Relaxed structures from a DFT study of NH2 adsorbed on Rh(111) precovered with 6.0 Cl per nm²

They can include metastable forms and reference structures, such as a clean host or a free molecule. Learned potentials proposed many of the starting structures, and made any amorphous part.

A slab (Cl6H2NRh64), relaxed in rev-vdW-DF2 with the first 32 atoms held:
73
Lattice="10.7803 0 0 -5.3901 9.336 0 0 0 22.5" pbc="T T F"
Rh 0 1.556 6
Rh 2.695 1.556 6
Rh 5.39 1.556 6
Rh 8.085 1.556 6
Rh -1.347 3.89 6
Rh 1.347 3.89 6
Rh 4.043 3.89 6
Rh 6.738 3.89 6
Rh -2.695 6.224 6
Rh 0 6.224 6
Rh 2.695 6.224 6
Rh 5.39 6.224 6
Rh -4.043 8.558 6
Rh -1.348 8.558 6
Rh 1.348 8.558 6
Rh 4.043 8.558 6
Rh 1.347 0.778 8.2
Rh 4.043 0.778 8.2
Rh 6.738 0.778 8.2
Rh 9.433 0.778 8.2
Rh 0 3.112 8.2
Rh 2.695 3.112 8.2
Rh 5.39 3.112 8.2
Rh 8.085 3.112 8.2
Rh -1.347 5.446 8.2
Rh 1.347 5.446 8.2
Rh 4.043 5.446 8.2
Rh 6.738 5.446 8.2
Rh -2.695 7.78 8.2
Rh 0 7.78 8.2
Rh 2.695 7.78 8.2
Rh 5.39 7.78 8.2
Rh -0.003 0.016 10.371
Rh 5.389 0.009 10.369
Rh 1.362 2.321 10.378
Rh 4.063 2.335 10.41
Rh 6.717 2.332 10.404
Rh 9.417 2.32 10.372
Rh 8.094 4.649 10.366
Rh -0.002 4.672 10.363
Rh 2.679 4.656 10.364
Rh 5.391 4.669 10.354
Rh -1.362 6.996 10.362
Rh 1.357 7.003 10.374
Rh 4.05 6.999 10.384
Rh 6.731 7.007 10.356
Rh -2.69 9.32 10.398
Rh 2.685 9.323 10.405
Rh 0.006 1.552 12.527
Rh 8.06 1.554 12.544
Rh -1.355 3.894 12.524
Rh 1.341 3.902 12.521
Rh 4.008 3.945 12.537
Rh 6.742 3.893 12.524
Rh -2.686 6.227 12.53
Rh -0.013 6.208 12.519
Rh 5.395 6.239 12.505
Rh -1.376 8.525 12.514
Rh 1.373 8.539 12.546
Rh 2.713 1.552 12.574
Rh 2.686 6.224 12.555
Rh -4.055 8.587 12.575
Rh 4.038 8.573 12.57
Rh 5.336 1.619 12.834
N 3.821 1.559 14.258
Cl -0.049 3.172 14.425
Cl 6.888 5.407 14.427
Cl -0.058 7.689 14.427
Cl 3.34 5.091 14.573
Cl 5.36 8.622 14.557
Cl 7.04 1.542 14.653
H 3.837 0.721 14.85
H 3.767 2.397 14.849

A slab (Cl6H2NRh64), relaxed in rev-vdW-DF2 with the first 32 atoms held:
73
Lattice="10.7803 0 0 -5.3901 9.336 0 0 0 22.5" pbc="T T F"
Rh 0 1.556 6
Rh 2.695 1.556 6
Rh 5.39 1.556 6
Rh 8.085 1.556 6
Rh -1.347 3.89 6
Rh 1.347 3.89 6
Rh 4.043 3.89 6
Rh 6.738 3.89 6
Rh -2.695 6.224 6
Rh 0 6.224 6
Rh 2.695 6.224 6
Rh 5.39 6.224 6
Rh -4.043 8.558 6
Rh -1.348 8.558 6
Rh 1.348 8.558 6
Rh 4.043 8.558 6
Rh 1.347 0.778 8.2
Rh 4.043 0.778 8.2
Rh 6.738 0.778 8.2
Rh 9.433 0.778 8.2
Rh 0 3.112 8.2
Rh 2.695 3.112 8.2
Rh 5.39 3.112 8.2
Rh 8.085 3.112 8.2
Rh -1.347 5.446 8.2
Rh 1.347 5.446 8.2
Rh 4.043 5.446 8.2
Rh 6.738 5.446 8.2
Rh -2.695 7.78 8.2
Rh 0 7.78 8.2
Rh 2.695 7.78 8.2
Rh 5.39 7.78 8.2
Rh 0.005 0.02 10.371
Rh 5.388 0.005 10.376
Rh 1.363 2.329 10.379
Rh 4.051 2.341 10.376
Rh 6.72 2.334 10.405
Rh 9.419 2.325 10.378
Rh 8.092 4.65 10.371
Rh -0.003 4.676 10.374
Rh 2.673 4.668 10.367
Rh 5.391 4.679 10.38
Rh -1.36 6.997 10.37
Rh 1.349 7.014 10.407
Rh 4.04 7.003 10.359
Rh 6.736 7 10.357
Rh -2.691 9.325 10.403
Rh 2.694 9.331 10.373
Rh 0.026 1.546 12.536
Rh -1.36 3.874 12.525
Rh 1.344 3.898 12.524
Rh 4.019 3.932 12.531
Rh -2.701 6.188 12.544
Rh 5.389 6.234 12.505
Rh -1.368 8.502 12.53
Rh -4.029 8.581 12.546
Rh 4.04 8.576 12.525
Rh 2.732 1.543 12.607
Rh 8.065 1.548 12.55
Rh 5.33 1.608 12.616
Rh 6.739 3.884 12.557
Rh -0.012 6.233 12.56
Rh 2.673 6.214 12.563
Rh 1.39 8.565 12.559
N 4.004 1.54 14.212
Cl -0.013 3.07 14.419
Cl 5.413 7.963 14.427
Cl 7.425 0.482 14.57
Cl 3.36 5.041 14.563
Cl 7.347 4.993 14.557
Cl -0.639 7.401 14.563
H 4.059 0.7 14.797
H 3.97 2.376 14.806

A slab (Cl6H2NRh64), relaxed in rev-vdW-DF2 with the first 32 atoms held:
73
Lattice="10.7803 0 0 -5.3901 9.336 0 0 0 22.5" pbc="T T F"
Rh 0 1.556 6
Rh 2.695 1.556 6
Rh 5.39 1.556 6
Rh 8.085 1.556 6
Rh -1.347 3.89 6
Rh 1.347 3.89 6
Rh 4.043 3.89 6
Rh 6.738 3.89 6
Rh -2.695 6.224 6
Rh 0 6.224 6
Rh 2.695 6.224 6
Rh 5.39 6.224 6
Rh -4.043 8.558 6
Rh -1.348 8.558 6
Rh 1.348 8.558 6
Rh 4.043 8.558 6
Rh 1.347 0.778 8.2
Rh 4.043 0.778 8.2
Rh 6.738 0.778 8.2
Rh 9.433 0.778 8.2
Rh 0 3.112 8.2
Rh 2.695 3.112 8.2
Rh 5.39 3.112 8.2
Rh 8.085 3.112 8.2
Rh -1.347 5.446 8.2
Rh 1.347 5.446 8.2
Rh 4.043 5.446 8.2
Rh 6.738 5.446 8.2
Rh -2.695 7.78 8.2
Rh 0 7.78 8.2
Rh 2.695 7.78 8.2
Rh 5.39 7.78 8.2
Rh 2.709 0.003 10.376
Rh 8.08 0.006 10.355
Rh 10.764 0.002 10.378
Rh 1.342 2.337 10.375
Rh 4.042 2.319 10.407
Rh 6.735 2.347 10.375
Rh 9.434 2.323 10.41
Rh -2.68 4.658 10.372
Rh 0.005 4.663 10.416
Rh 2.686 4.672 10.377
Rh 5.376 4.658 10.363
Rh -4.042 7.013 10.37
Rh -1.361 6.991 10.373
Rh 1.342 6.996 10.352
Rh 4.051 6.995 10.367
Rh 0.01 9.333 10.387
Rh 2.743 1.528 12.545
Rh 6.718 3.909 12.505
Rh -2.694 6.233 12.526
Rh 2.697 6.218 12.52
Rh 5.378 6.235 12.522
Rh -4.052 8.546 12.526
Rh 1.351 8.548 12.485
Rh 4.05 8.562 12.538
Rh -0.046 1.549 12.558
Rh 5.414 1.571 12.637
Rh 8.044 1.578 12.61
Rh -1.328 3.864 12.579
Rh 1.354 3.919 12.573
Rh 4.031 3.892 12.559
Rh -0.032 6.221 12.568
Rh -1.346 8.552 12.563
N 6.734 1.548 14.21
Cl 1.317 0.672 14.415
Cl 6.633 5.451 14.413
Cl 2.813 7.781 14.437
Cl 2.751 3.912 14.554
Cl -0.723 7.424 14.555
H 6.745 0.711 14.802
H 6.78 2.384 14.804
Cl -1.168 3.638 14.857

A slab (Cl6H2NRh64), relaxed in rev-vdW-DF2 with the first 32 atoms held:
73
Lattice="10.7803 0 0 -5.3901 9.336 0 0 0 22.5" pbc="T T F"
Rh 0 1.556 6
Rh 2.695 1.556 6
Rh 5.39 1.556 6
Rh 8.085 1.556 6
Rh -1.347 3.89 6
Rh 1.347 3.89 6
Rh 4.043 3.89 6
Rh 6.738 3.89 6
Rh -2.695 6.224 6
Rh 0 6.224 6
Rh 2.695 6.224 6
Rh 5.39 6.224 6
Rh -4.043 8.558 6
Rh -1.348 8.558 6
Rh 1.348 8.558 6
Rh 4.043 8.558 6
Rh 1.347 0.778 8.2
Rh 4.043 0.778 8.2
Rh 6.738 0.778 8.2
Rh 9.433 0.778 8.2
Rh 0 3.112 8.2
Rh 2.695 3.112 8.2
Rh 5.39 3.112 8.2
Rh 8.085 3.112 8.2
Rh -1.347 5.446 8.2
Rh 1.347 5.446 8.2
Rh 4.043 5.446 8.2
Rh 6.738 5.446 8.2
Rh -2.695 7.78 8.2
Rh 0 7.78 8.2
Rh 2.695 7.78 8.2
Rh 5.39 7.78 8.2
Rh -0.006 4.671 10.346
Rh -0.001 9.329 10.336
Rh 0 0.017 10.379
Rh 8.094 0 10.412
Rh 1.355 2.33 10.353
Rh 6.729 2.335 10.351
Rh 9.428 2.339 10.358
Rh 4.05 2.353 10.377
Rh 2.686 4.663 10.39
Rh 5.376 4.66 10.409
Rh 8.075 4.671 10.377
Rh -1.364 7.014 10.359
Rh 1.349 6.988 10.413
Rh 4.035 7.006 10.37
Rh 6.724 6.993 10.409
Rh -2.702 9.331 10.402
Rh 5.428 1.513 12.494
Rh 0.011 1.559 12.531
Rh -1.359 3.901 12.489
Rh 1.323 3.916 12.508
Rh 5.403 6.205 12.532
Rh -1.352 8.567 12.534
Rh 2.721 1.539 12.556
Rh 8.076 1.559 12.557
Rh 6.734 3.876 12.559
Rh -2.712 6.248 12.56
Rh -0.011 6.239 12.559
Rh 2.662 6.242 12.563
Rh 1.37 8.542 12.554
Rh -4.039 8.582 12.576
Rh 4.051 8.593 12.574
Rh 4.034 3.793 12.737
N 3.337 2.512 14.219
Cl 7.452 2.798 14.549
Cl 0.163 3.078 14.452
Cl 4.008 5.62 14.46
Cl -1.42 6.104 14.534
Cl 0.06 9.243 14.468
Cl 5.429 8.71 14.562
H 4.065 2.072 14.792
H 2.621 2.93 14.824
